Relaxed structures from a DFT study of one He atom in amorphous Al2O3

They can include metastable forms, forms that only their symmetry keeps from distorting, and reference structures, such as a clean host or a free molecule. Many lattices were held, and may come from another functional. Learned potentials proposed many of the starting structures, and made any amorphous part.

A cell of the film with one added He (44 Al, 1 He and 66 O atoms), relaxed in r2SCAN+rVV10:
111
Lattice="10.4533 0.2593 -0.0187 0.2616 10.7563 0.1645 -0.0175 0.165 10.5289" pbc="T T T"
Al 1.965 8.168 0.339
O 1.642 9.904 0.388
O 0.42 1.437 0.497
O 4.859 3.985 0.496
Al 0.283 5.634 0.721
O 6.377 7.199 0.725
Al 2.068 0.729 1.007
O 0.575 3.969 0.999
Al 7.42 5.787 0.952
Al 8.306 9.637 1.155
O 1.515 6.752 1.336
O 9.426 10.979 1.448
Al 6.928 1.859 1.494
O 2.786 2.446 1.483
O 9.105 6.203 1.453
Al 4.785 7.471 1.497
O 7.038 10.846 1.938
O 8.354 2.795 2.16
Al 9.701 1.608 2.251
Al 1.522 3.313 2.315
Al 5.035 4.355 2.282
O 4.094 6.061 2.314
O 6.759 4.942 2.353
O 5.639 2.509 2.508
O 4.793 8.899 2.56
O 8.573 8.634 2.676
O 2.194 10.817 2.815
Al 9.313 7.007 3.03
O 0.552 2.145 3.142
Al 2.344 6.333 3.104
Al 5.935 10.168 3.09
Al 7.938 4.071 3.419
O 1.949 4.579 3.376
O 4.376 0.355 3.524
Al 3.373 9.718 3.598
O 9.189 0.715 3.745
O 0.473 6.751 3.662
He 6.372 7.219 3.716
O 2.49 8.129 3.672
Al 4.639 2.103 4
O 4.596 4.06 4.023
Al 8.694 9.905 3.985
O 8.603 5.736 4.06
Al 1.607 1.05 4.256
O 2.874 2.286 4.478
O 7.004 10.046 4.473
Al 0.967 8.07 4.688
O 8.244 3.07 4.853
Al 2.691 3.998 5.007
O 9.823 9.033 5.049
O 3.096 5.773 5.113
O 2.652 10.26 5.203
Al 9.115 1.528 5.365
Al 4.941 5.196 5.428
O 5.614 1.811 5.507
O 0.444 1.38 5.61
O 6.688 4.945 5.608
Al 7.996 6.143 5.686
O 5.007 6.953 6.005
O 7.643 7.786 6.017
Al 6.581 10.977 6.118
O 1.548 7.636 6.253
O 8.439 10.917 6.259
Al 3.216 6.971 6.41
O 5.261 9.757 6.366
Al 7.807 3.77 6.487
O 4.186 3.899 6.51
O 1.661 3.806 6.613
Al 8.778 9.135 6.628
Al 3.551 10.227 6.749
Al 0.471 2.519 6.948
Al 6.021 8.194 6.857
O 9.105 2.569 7.056
O 8.709 5.293 7.077
Al 5.031 2.282 7.236
O 3.578 1.146 7.284
O 3.386 8.481 7.525
Al 1.423 8.696 7.691
O 6.218 0.95 7.757
O 10.073 8.863 7.75
Al 2.998 4.252 7.911
O 7.375 9.254 7.854
O 1.962 10.343 7.851
O 6.894 3.403 7.966
O 3.272 6.011 8.01
Al 2.36 0.937 8.547
O 0.932 1.955 8.53
O 5.564 7.599 8.556
Al 8.293 2.452 8.827
O 4.513 3.186 8.813
Al 8.778 5.45 8.908
Al 3.841 7.439 8.911
Al 7.489 10.689 8.888
O 8.8 0.74 9.121
O 8.298 7.22 9.169
O 9.405 3.759 9.333
O 1.435 7.902 9.269
Al 9.961 7.948 9.271
O 2.208 3.861 9.509
O 10.354 6.175 9.541
Al 6.052 3.784 9.639
Al 6.871 8.102 9.581
Al 0.586 3.117 9.968
O 7.259 5.086 9.967
O 3.131 1.199 10.102
O 6.984 2.362 10.278
O 7.116 9.698 10.314
Al 3.536 3.018 10.415
Al 10.372 10.926 10.513
O 3.708 7.988 10.611
O 9.704 9.153 10.572

A cell of the film with one added He (44 Al, 1 He and 66 O atoms), relaxed in r2SCAN+rVV10:
111
Lattice="10.4533 0.2593 -0.0187 0.2616 10.7563 0.1645 -0.0175 0.165 10.5289" pbc="T T T"
Al 1.969 8.163 0.343
O 1.651 9.902 0.391
O 0.419 1.437 0.498
O 4.858 3.989 0.497
Al 0.281 5.634 0.724
O 6.378 7.197 0.722
Al 2.067 0.736 1.01
O 0.57 3.968 1.001
Al 7.419 5.785 0.955
Al 8.312 9.633 1.155
O 1.513 6.75 1.34
Al 6.925 1.855 1.494
O 2.787 2.454 1.49
O 9.103 6.203 1.453
Al 4.791 7.457 1.507
O 9.43 10.975 1.453
O 7.037 10.84 1.938
O 8.349 2.795 2.16
Al 9.698 1.609 2.251
Al 1.518 3.315 2.318
Al 5.03 4.351 2.284
O 4.091 6.052 2.322
O 6.751 4.948 2.358
O 5.639 2.508 2.509
O 4.812 8.874 2.583
O 8.567 8.632 2.679
O 2.201 10.816 2.816
Al 9.307 7.007 3.031
O 0.552 2.141 3.142
Al 2.342 6.329 3.11
Al 5.944 10.155 3.098
Al 7.93 4.071 3.42
O 1.941 4.577 3.383
O 4.382 0.347 3.522
Al 3.377 9.713 3.602
O 9.187 0.718 3.747
O 0.467 6.75 3.666
O 2.487 8.129 3.671
Al 4.639 2.097 4.001
O 4.592 4.054 4.023
Al 8.697 9.906 3.984
O 8.591 5.739 4.057
Al 1.607 1.048 4.257
O 2.876 2.281 4.48
O 7.012 10.052 4.482
Al 0.966 8.069 4.688
O 8.244 3.072 4.852
Al 2.693 3.995 5.008
O 9.825 9.036 5.049
O 3.094 5.775 5.108
O 2.654 10.26 5.205
Al 9.115 1.53 5.366
Al 4.939 5.199 5.419
O 5.615 1.811 5.509
O 0.444 1.382 5.611
O 6.683 4.942 5.606
Al 7.984 6.145 5.681
O 5.008 6.959 5.989
O 7.64 7.79 6.007
Al 6.587 10.979 6.124
O 1.55 7.638 6.253
O 8.446 10.92 6.267
Al 3.217 6.974 6.406
O 5.262 9.762 6.371
Al 7.804 3.772 6.487
O 4.185 3.902 6.507
O 1.66 3.809 6.612
Al 8.781 9.135 6.626
Al 3.553 10.231 6.751
Al 0.467 2.526 6.945
Al 6.02 8.195 6.851
O 9.102 2.573 7.056
O 8.703 5.298 7.074
Al 5.036 2.287 7.238
O 3.58 1.153 7.285
O 3.39 8.479 7.526
Al 1.428 8.697 7.693
O 6.229 0.954 7.762
O 10.076 8.865 7.751
O 7.376 9.252 7.849
Al 2.998 4.253 7.908
O 1.969 10.345 7.855
O 6.889 3.406 7.966
O 3.274 6.01 8.004
Al 2.355 0.95 8.542
O 0.926 1.962 8.527
O 5.569 7.59 8.55
Al 8.29 2.451 8.826
O 4.51 3.192 8.814
Al 8.777 5.452 8.907
Al 3.845 7.431 8.912
Al 7.506 10.685 8.883
O 8.809 0.743 9.125
O 8.303 7.221 9.164
O 9.401 3.761 9.332
O 1.44 7.901 9.27
Al 9.967 7.947 9.271
He 4.749 10.073 9.364
O 2.203 3.871 9.508
O 10.355 6.174 9.542
Al 6.051 3.786 9.64
Al 6.874 8.096 9.579
Al 0.582 3.12 9.967
O 7.259 5.087 9.968
O 3.114 1.222 10.101
O 6.981 2.363 10.278
O 7.135 9.692 10.309
Al 3.529 3.029 10.417
Al 10.379 10.924 10.517
O 3.71 7.969 10.619
O 9.715 9.151 10.576

A cell of the film with one added He (44 Al, 1 He and 66 O atoms), relaxed in r2SCAN+rVV10:
111
Lattice="10.4533 0.2593 -0.0187 0.2616 10.7563 0.1645 -0.0175 0.165 10.5289" pbc="T T T"
Al 1.96 8.164 0.344
He 4.9 10.13 0.338
O 1.657 9.907 0.386
O 0.415 1.44 0.493
O 4.857 3.987 0.495
Al 0.277 5.633 0.72
O 6.374 7.197 0.724
Al 2.064 0.743 1.005
O 0.567 3.969 0.999
Al 7.414 5.782 0.955
Al 8.323 9.625 1.154
O 1.506 6.75 1.34
O 9.098 6.2 1.45
Al 6.924 1.845 1.494
O 2.787 2.459 1.487
Al 4.786 7.45 1.515
O 9.434 10.972 1.45
O 7.041 10.827 1.939
Al 9.699 1.609 2.247
O 8.347 2.791 2.158
Al 1.517 3.317 2.315
Al 5.027 4.344 2.283
O 4.085 6.043 2.32
O 6.747 4.944 2.357
O 5.639 2.502 2.508
O 4.821 8.852 2.612
O 8.573 8.627 2.678
O 2.211 10.817 2.81
Al 9.308 7 3.029
O 0.554 2.138 3.136
Al 2.339 6.327 3.11
Al 5.952 10.142 3.109
Al 7.927 4.066 3.417
O 1.939 4.574 3.385
O 4.389 0.342 3.519
Al 3.381 9.71 3.602
O 9.191 0.719 3.744
O 0.465 6.745 3.669
O 2.482 8.129 3.664
Al 4.643 2.091 4.002
O 4.592 4.05 4.023
Al 8.704 9.906 3.978
O 8.589 5.733 4.054
Al 1.609 1.047 4.253
O 2.879 2.278 4.479
O 7.023 10.05 4.488
Al 0.966 8.068 4.686
O 8.242 3.069 4.849
Al 2.697 3.994 5.005
O 9.829 9.04 5.047
O 3.098 5.776 5.106
O 2.654 10.259 5.202
Al 9.116 1.53 5.364
Al 4.939 5.199 5.418
O 5.618 1.808 5.512
O 0.445 1.388 5.606
O 6.681 4.939 5.603
Al 7.983 6.142 5.677
O 5.012 6.959 5.994
O 7.643 7.787 6
Al 6.59 10.977 6.129
O 1.552 7.638 6.25
O 8.451 10.925 6.272
Al 3.221 6.976 6.405
O 5.26 9.762 6.362
Al 7.8 3.769 6.484
O 4.184 3.902 6.505
O 1.66 3.816 6.606
Al 8.783 9.134 6.618
Al 3.553 10.231 6.749
Al 6.023 8.199 6.849
Al 0.464 2.535 6.937
O 9.101 2.576 7.053
O 8.699 5.295 7.072
Al 5.036 2.285 7.24
O 3.58 1.15 7.283
O 3.386 8.488 7.523
Al 1.426 8.699 7.687
O 10.075 8.862 7.748
O 6.221 0.947 7.769
O 7.376 9.254 7.831
O 1.957 10.35 7.846
Al 2.996 4.261 7.905
O 6.885 3.399 7.963
O 3.277 6.017 8.003
Al 2.345 0.954 8.531
O 0.921 1.973 8.519
O 5.558 7.613 8.555
Al 8.29 2.45 8.825
O 4.506 3.197 8.811
Al 8.774 5.452 8.904
Al 3.832 7.444 8.916
Al 7.514 10.68 8.874
O 8.813 0.742 9.121
O 8.3 7.222 9.159
O 9.396 3.763 9.333
O 1.448 7.9 9.265
Al 9.967 7.945 9.266
O 2.197 3.885 9.504
O 10.353 6.175 9.538
Al 6.048 3.782 9.64
Al 6.87 8.09 9.584
Al 0.581 3.124 9.962
O 7.252 5.089 9.964
O 3.091 1.245 10.086
O 6.98 2.36 10.278
O 7.167 9.681 10.297
Al 3.521 3.039 10.41
Al 10.383 10.926 10.513
O 3.704 7.969 10.627
O 9.734 9.145 10.579

A cell of the film with one added He (44 Al, 1 He and 66 O atoms), relaxed in r2SCAN+rVV10:
111
Lattice="10.4533 0.2593 -0.0187 0.2616 10.7563 0.1645 -0.0175 0.165 10.5289" pbc="T T T"
Al 1.967 8.168 0.341
O 1.641 9.905 0.387
O 0.422 1.439 0.504
O 4.859 3.98 0.493
Al 0.278 5.635 0.723
O 6.378 7.203 0.717
Al 7.416 5.789 0.947
Al 2.07 0.726 1.011
O 0.577 3.972 1.001
Al 8.302 9.645 1.153
O 1.511 6.754 1.337
O 9.1 6.206 1.448
O 9.418 10.991 1.444
Al 6.928 1.855 1.495
O 2.791 2.439 1.485
Al 4.793 7.463 1.504
O 7.033 10.843 1.942
Al 9.7 1.617 2.25
O 8.348 2.802 2.163
Al 1.529 3.311 2.313
Al 5.024 4.352 2.279
O 6.74 4.948 2.344
O 4.09 6.055 2.311
O 5.641 2.509 2.509
O 4.811 8.869 2.592
O 8.567 8.643 2.674
O 2.198 10.807 2.816
Al 9.293 7.014 3.025
O 0.558 2.144 3.142
Al 2.342 6.327 3.095
Al 5.942 10.153 3.1
Al 7.905 4.074 3.419
O 1.973 4.573 3.369
O 4.378 0.345 3.517
Al 3.374 9.706 3.603
O 9.191 0.722 3.745
O 0.455 6.733 3.664
O 2.478 8.12 3.669
Al 4.642 2.092 3.996
O 4.596 4.056 4.024
O 8.539 5.768 4.043
Al 8.698 9.911 3.986
Al 1.609 1.043 4.254
O 2.88 2.276 4.478
O 7.012 10.054 4.482
Al 0.958 8.052 4.688
O 8.231 3.073 4.85
He 10.434 4.553 4.936
Al 2.715 3.986 5.012
O 9.822 9.032 5.048
O 3.094 5.765 5.121
O 2.656 10.255 5.204
Al 9.117 1.537 5.364
Al 4.941 5.2 5.423
O 5.611 1.806 5.504
O 0.448 1.378 5.609
O 6.679 4.942 5.615
Al 7.966 6.157 5.681
O 5.007 6.96 5.992
O 7.632 7.801 6.013
Al 6.586 10.98 6.121
O 1.547 7.628 6.253
O 8.446 10.925 6.264
Al 3.216 6.967 6.413
O 5.26 9.763 6.367
Al 7.81 3.778 6.488
O 4.2 3.899 6.509
O 1.694 3.78 6.637
Al 8.777 9.141 6.629
Al 3.551 10.228 6.75
Al 6.015 8.201 6.853
Al 0.488 2.505 6.957
O 9.118 2.582 7.051
O 8.701 5.31 7.069
Al 5.03 2.28 7.231
O 3.577 1.146 7.287
O 3.386 8.478 7.524
Al 1.423 8.693 7.69
O 10.074 8.863 7.749
O 6.218 0.954 7.756
O 1.964 10.341 7.85
Al 3.013 4.245 7.917
O 7.377 9.261 7.856
O 6.904 3.404 7.969
O 3.281 6.007 8.015
O 0.93 1.94 8.544
Al 2.363 0.929 8.554
O 5.564 7.605 8.552
Al 8.301 2.457 8.825
O 4.517 3.182 8.811
Al 8.778 5.456 8.903
Al 3.843 7.439 8.915
Al 7.49 10.698 8.889
O 8.804 0.746 9.117
O 8.298 7.225 9.168
O 9.411 3.765 9.331
O 1.438 7.903 9.27
Al 9.961 7.952 9.273
O 2.214 3.855 9.513
O 10.353 6.18 9.541
Al 6.056 3.781 9.638
Al 6.872 8.111 9.576
Al 0.59 3.118 9.971
O 7.26 5.086 9.963
O 3.138 1.191 10.106
O 6.987 2.36 10.278
O 7.114 9.706 10.312
Al 3.541 3.01 10.416
Al 10.371 10.932 10.513
O 3.711 7.99 10.618
O 9.702 9.16 10.573

A cell of the film with one added He (44 Al, 1 He and 66 O atoms), relaxed in r2SCAN+rVV10:
111
Lattice="10.4533 0.2593 -0.0187 0.2616 10.7563 0.1645 -0.0175 0.165 10.5289" pbc="T T T"
Al 1.957 8.182 0.35
O 1.629 9.91 0.386
O 0.431 1.425 0.537
O 4.903 3.828 0.629
O 6.38 7.174 0.75
Al 0.266 5.633 0.755
Al 2.076 0.706 1.031
O 0.622 3.973 0.998
Al 7.447 5.767 1.018
Al 8.329 9.575 1.179
O 1.508 6.768 1.342
O 9.371 10.998 1.407
Al 7.069 1.694 1.46
O 2.803 2.407 1.512
O 9.115 6.224 1.476
Al 4.805 7.534 1.507
O 7.016 10.738 1.927
O 8.434 2.727 2.058
Al 9.77 1.575 2.238
Al 1.539 3.303 2.327
Al 4.97 4.54 2.289
O 4.07 6.128 2.306
O 6.724 4.922 2.381
O 4.806 8.884 2.643
O 8.614 8.642 2.705
O 6.075 2.418 2.81
O 2.186 10.786 2.832
Al 2.29 6.361 3.085
Al 9.296 6.992 3.087
Al 5.944 10.161 3.14
O 0.587 2.132 3.165
Al 7.483 3.565 3.33
O 1.995 4.582 3.365
O 4.378 0.397 3.479
Al 3.375 9.71 3.626
O 9.22 0.683 3.736
O 0.492 6.73 3.659
O 2.481 8.128 3.71
Al 4.686 2.098 4.049
O 4.64 4.04 3.981
Al 8.703 9.882 4.03
O 8.522 5.904 4.138
Al 1.633 1.049 4.276
O 2.9 2.291 4.504
O 7.013 10.065 4.51
Al 0.949 8.033 4.715
O 8.165 2.983 4.858
Al 2.653 3.987 5.035
O 9.821 9.004 5.094
O 3.112 5.732 5.15
O 2.695 10.28 5.222
Al 9.125 1.505 5.365
Al 4.932 5.178 5.453
O 0.456 1.361 5.621
O 5.602 1.793 5.568
O 6.652 4.912 5.669
Al 7.935 6.158 5.712
O 5.004 6.951 6.008
O 7.603 7.8 6.091
Al 6.601 10.972 6.168
O 1.551 7.607 6.272
O 8.46 10.899 6.28
Al 3.223 6.957 6.424
O 5.267 9.764 6.393
Al 7.807 3.767 6.485
O 4.183 3.87 6.532
O 1.651 3.791 6.637
Al 8.768 9.112 6.675
Al 3.563 10.232 6.777
Al 5.997 8.191 6.887
Al 0.476 2.491 6.967
O 9.12 2.57 7.045
O 8.679 5.29 7.104
O 3.579 1.146 7.335
Al 5.044 2.273 7.283
O 3.392 8.48 7.52
Al 1.426 8.681 7.698
O 6.226 0.936 7.795
O 10.082 8.839 7.781
Al 3.003 4.243 7.923
O 7.375 9.256 7.907
O 1.962 10.328 7.862
O 6.919 3.377 7.992
O 3.276 6.004 8.03
Al 2.35 0.913 8.578
O 0.907 1.911 8.557
O 5.54 7.598 8.587
Al 8.323 2.424 8.798
O 4.553 3.188 8.867
Al 8.77 5.425 8.928
Al 3.804 7.464 8.934
Al 7.489 10.684 8.939
O 8.827 0.715 9.098
O 8.298 7.191 9.191
O 9.411 3.735 9.348
O 1.488 7.872 9.272
Al 9.965 7.915 9.287
O 2.231 3.779 9.504
O 10.362 6.155 9.562
Al 6.875 8.082 9.587
Al 6.098 3.725 9.694
Al 0.589 3.1 9.986
O 7.268 5.047 10.034
O 3.146 1.155 10.127
O 6.997 2.266 10.267
O 7.144 9.659 10.341
Al 3.557 2.952 10.438
Al 10.363 10.916 10.502
He 3.148 5.683 10.553
O 3.717 8.066 10.638
O 9.739 9.126 10.591

A cell of the film with one added He (44 Al, 1 He and 66 O atoms), relaxed in r2SCAN+rVV10:
111
Lattice="10.4533 0.2593 -0.0187 0.2616 10.7563 0.1645 -0.0175 0.165 10.5289" pbc="T T T"
O 3.708 7.889 0.116
He 4.922 10.168 0.315
Al 1.935 8.217 0.35
O 1.645 9.959 0.389
O 0.418 1.478 0.527
O 4.872 3.924 0.614
Al 0.253 5.676 0.747
O 6.368 7.23 0.753
Al 2.063 0.778 1.03
O 0.575 4.014 1.014
Al 7.431 5.818 1.017
Al 8.341 9.619 1.178
O 9.123 0.276 1.253
O 1.504 6.792 1.335
Al 7.038 1.748 1.454
O 2.789 2.484 1.526
O 9.1 6.278 1.467
Al 4.787 7.564 1.515
O 7.012 10.785 1.922
O 8.41 2.767 2.056
Al 9.753 1.624 2.24
Al 1.512 3.363 2.336
Al 4.951 4.584 2.292
O 4.051 6.167 2.317
O 6.707 4.973 2.379
O 1.921 0.093 2.666
O 8.603 8.688 2.707
O 4.8 8.921 2.65
O 6.042 2.481 2.795
Al 2.276 6.408 3.088
Al 9.286 7.038 3.082
Al 5.939 10.202 3.139
O 0.569 2.18 3.165
Al 7.466 3.618 3.326
O 1.967 4.633 3.381
O 4.375 0.445 3.472
Al 3.366 9.764 3.622
O 9.207 0.737 3.74
O 0.48 6.789 3.654
O 2.467 8.185 3.699
O 4.619 4.089 3.985
Al 8.695 9.934 4.024
Al 4.668 2.146 4.052
O 8.519 5.943 4.131
Al 1.619 1.103 4.278
O 2.887 2.341 4.511
O 7.007 10.117 4.51
Al 0.94 8.091 4.71
O 8.145 3.033 4.854
Al 2.646 4.043 5.04
O 3.1 5.795 5.147
O 9.813 9.061 5.09
O 2.684 10.334 5.222
Al 9.111 1.559 5.367
Al 4.917 5.237 5.452
O 0.441 1.426 5.623
O 5.592 1.845 5.569
O 6.637 4.967 5.658
Al 7.927 6.207 5.702
Al 6.328 0.267 6.007
O 4.993 7.009 6.012
O 7.595 7.849 6.078
O 1.543 7.673 6.269
O 8.45 10.954 6.286
Al 3.212 7.019 6.424
O 5.254 9.818 6.39
Al 7.782 3.818 6.48
O 4.166 3.93 6.529
O 1.637 3.861 6.636
Al 8.759 9.162 6.663
Al 3.553 10.287 6.779
Al 5.993 8.248 6.885
Al 0.452 2.57 6.958
O 9.096 2.627 7.045
O 8.661 5.337 7.099
O 3.576 1.2 7.334
Al 5.037 2.334 7.287
O 3.378 8.54 7.531
Al 1.415 8.744 7.697
O 6.222 0.989 7.804
O 10.068 8.9 7.778
Al 2.988 4.307 7.931
O 7.36 9.307 7.886
O 1.945 10.396 7.863
O 6.884 3.43 7.984
O 3.266 6.062 8.028
O 0.906 2.01 8.546
Al 2.33 0.991 8.563
O 5.531 7.66 8.589
Al 8.294 2.478 8.801
O 4.514 3.262 8.862
Al 8.754 5.479 8.922
Al 3.796 7.504 8.936
Al 7.505 10.725 8.922
O 8.826 0.775 9.108
O 8.293 7.248 9.178
O 9.383 3.789 9.349
O 1.467 7.927 9.266
Al 9.963 7.964 9.28
O 2.2 3.911 9.53
O 10.347 6.2 9.556
Al 6.868 8.125 9.592
Al 6.066 3.794 9.689
Al 0.567 3.168 9.987
O 7.246 5.111 10.024
O 3.091 1.277 10.114
O 6.964 2.333 10.267
O 7.19 9.697 10.325
Al 3.514 3.059 10.443
Al 10.371 10.965 10.507
O 9.763 9.167 10.598

A cell of the film with one added He (44 Al, 1 He and 66 O atoms), relaxed in r2SCAN+rVV10:
111
Lattice="10.6139 0.2019 -0.0812 0.2051 10.4397 0.0817 -0.0817 0.0798 10.5084" pbc="T T T"
Al 2.662 0.401 -0.013
O 9.32 0.885 0.031
O 2.852 6.067 0.124
Al 6.619 8.235 0.242
O 5.595 1.754 0.254
O 0.611 4.598 0.355
O 4.904 7.865 0.373
Al 4.943 3.391 0.645
O 8.577 5.201 0.746
Al 1.172 6.33 0.687
Al 9.088 7.195 0.717
Al 0.093 1.563 0.841
O 1.858 2.158 0.934
O 5.495 5.131 0.927
O 6.831 9.94 0.894
Al 0.597 8.963 0.968
Al 4.228 6.457 1.148
Al 8.566 10.392 1.242
O 9.482 8.925 1.321
O 3.558 0.179 1.607
Al 5.321 0.541 1.58
O 9.818 3.02 1.608
O 7.364 7.294 1.707
O 1.732 7.824 1.662
O 0.76 0.078 1.775
Al 7.089 5.202 1.773
O 10.37 6.5 1.815
Al 10.368 4.737 2.028
O 4.268 3.113 2.325
O 6.969 3.409 2.322
Al 2.493 2.92 2.47
O 8.484 0.917 2.595
Al 2.234 0.075 2.806
Al 8.583 2.75 2.847
O 1.308 4.11 2.914
O 3.743 6.567 2.879
O 5.948 0.999 3.18
Al 2.216 7.494 3.259
Al 5.673 2.741 3.414
O 9.359 4.435 3.545
O 6.935 5.647 3.521
Al 7.223 7.482 3.505
O 2.327 1.609 3.639
O 2.542 9.124 3.896
O 5.612 7.96 4.098
Al 7.692 0.57 4.198
O 1.383 6.328 4.216
O 7.674 9.169 4.197
O 8.144 2.325 4.535
Al 4.416 6.772 4.519
Al 8.299 5.304 4.631
Al 1.086 4.56 4.689
O 8.589 7.008 4.716
O 5.304 2.808 5.139
O 2.648 3.842 5.13
Al 1.976 2.048 5.36
O 0.348 2.826 5.367
Al 9.06 8.57 5.357
Al 6.084 9.123 5.411
O 4.634 10.178 5.392
O 9.351 10.477 5.44
O 4.933 5.489 5.531
O 3.126 7.531 5.633
O 0.242 8.35 5.576
O 1.586 0.273 5.766
Al 9.283 2.851 5.788
Al 3.105 9.378 5.752
O 6.734 0.374 5.856
Al 1.342 6.998 5.895
Al 5.11 1.244 6.051
Al 4.132 3.896 6.06
O 8.431 4.412 6.174
O 0.5 5.403 6.193
Al 0.303 9.997 6.275
O 3.358 1.941 6.506
O 5.879 7.897 6.693
O 8.315 8.75 7.005
O 9.1 1.83 7.189
Al 5.213 6.205 7.198
Al 8.413 10.608 7.158
He 6.546 3.109 7.317
O 3.288 9.488 7.626
O 4.405 4.571 7.687
O 5.139 1.153 7.828
O 1.214 7.222 7.772
Al 8.093 4.798 7.887
Al 0.537 5.561 7.916
O 6.89 6.04 7.9
O 10.484 9.997 7.862
Al 3.381 0.831 7.99
Al 7.212 7.861 8.085
O 4.142 6.87 8.51
O 1.782 4.552 8.55
O 9.611 5.432 8.562
O 7.561 0.644 8.699
Al 0.772 8.593 8.828
Al 8.895 1.886 8.992
Al 4.305 8.605 8.999
O 6.097 9.015 8.99
O 2.277 1.604 9.097
O 8.109 3.521 9.143
Al 3.382 5.249 9.052
Al 5.865 0.492 9.29
O 10.507 2.8 9.601
O 4.247 10.327 9.738
Al 1.737 3.211 9.79
O 7.93 7.679 9.808
Al 9.523 4.344 10.044
O 3.505 3.778 10.14
O 1.596 9.607 10.103
O 0.101 7.562 10.165

A cell of the film with one added He (44 Al, 1 He and 66 O atoms), relaxed in r2SCAN+rVV10:
111
Lattice="10.6139 0.2019 -0.0812 0.2051 10.4397 0.0817 -0.0817 0.0798 10.5084" pbc="T T T"
Al 2.661 0.376 -0.012
O 9.318 0.91 0.027
O 2.85 6.06 0.13
Al 6.616 8.237 0.241
O 5.606 1.761 0.262
O 0.596 4.605 0.353
O 4.899 7.87 0.375
Al 4.946 3.393 0.651
O 8.567 5.194 0.739
Al 1.168 6.322 0.692
Al 9.084 7.196 0.703
Al 0.099 1.583 0.826
O 1.855 2.195 0.941
O 5.494 5.135 0.933
Al 0.607 8.952 0.928
O 6.83 9.943 0.889
Al 4.226 6.46 1.149
O 9.481 8.937 1.248
Al 8.565 10.402 1.219
O 3.568 0.184 1.603
Al 5.329 0.548 1.583
O 9.821 3.02 1.614
O 0.803 0.083 1.7
O 7.369 7.301 1.709
O 1.718 7.819 1.668
Al 7.088 5.204 1.776
O 10.353 6.505 1.817
Al 10.356 4.741 2.028
O 4.269 3.117 2.335
O 6.969 3.41 2.328
Al 2.489 2.936 2.477
O 8.489 0.904 2.59
Al 2.24 0.083 2.791
Al 8.582 2.743 2.845
O 1.301 4.127 2.917
O 3.741 6.575 2.88
O 5.953 1 3.186
Al 2.216 7.5 3.264
Al 5.676 2.743 3.422
He 10.41 9.392 3.398
O 9.346 4.433 3.544
O 6.928 5.654 3.522
Al 7.227 7.486 3.509
O 2.312 1.612 3.634
O 2.529 9.138 3.891
O 5.612 7.97 4.091
Al 7.701 0.56 4.199
O 1.379 6.34 4.226
O 7.683 9.163 4.209
O 8.154 2.309 4.531
Al 4.42 6.78 4.517
Al 8.287 5.3 4.632
Al 1.089 4.565 4.692
O 8.589 7.001 4.729
O 2.653 3.84 5.125
O 5.324 2.816 5.154
Al 1.972 2.048 5.362
O 0.346 2.831 5.369
Al 9.062 8.556 5.39
Al 6.08 9.129 5.41
O 4.635 10.193 5.392
O 4.925 5.495 5.529
O 9.355 10.464 5.458
O 3.13 7.544 5.626
O 0.241 8.334 5.653
O 1.577 0.276 5.77
Al 9.28 2.844 5.787
Al 3.104 9.391 5.75
O 6.735 0.371 5.861
Al 1.355 6.991 5.911
Al 5.122 1.255 6.062
Al 4.137 3.895 6.063
O 8.398 4.391 6.169
O 0.502 5.396 6.197
Al 0.303 9.996 6.311
O 3.357 1.945 6.508
O 5.875 7.901 6.689
O 8.312 8.749 7.024
O 9.105 1.819 7.187
Al 5.21 6.208 7.195
Al 8.402 10.606 7.161
O 3.302 9.501 7.622
O 4.415 4.571 7.688
O 5.152 1.194 7.838
O 1.248 7.19 7.785
Al 8.072 4.79 7.878
Al 0.538 5.543 7.92
O 6.884 6.043 7.892
O 10.495 9.99 7.896
Al 3.389 0.844 7.998
Al 7.202 7.859 8.088
O 9.6 5.421 8.545
O 4.142 6.873 8.511
O 1.788 4.539 8.551
O 7.563 0.637 8.704
Al 0.79 8.563 8.819
Al 8.89 1.889 8.985
Al 4.302 8.611 8.997
O 6.093 9.019 8.989
O 2.266 1.592 9.11
O 8.086 3.513 9.124
Al 3.386 5.248 9.053
Al 5.868 0.503 9.294
O 10.501 2.814 9.592
O 4.257 10.34 9.733
Al 1.745 3.21 9.795
O 7.915 7.664 9.804
Al 9.512 4.348 10.032
O 3.516 3.775 10.135
O 1.645 9.551 10.079
O 0.105 7.54 10.153
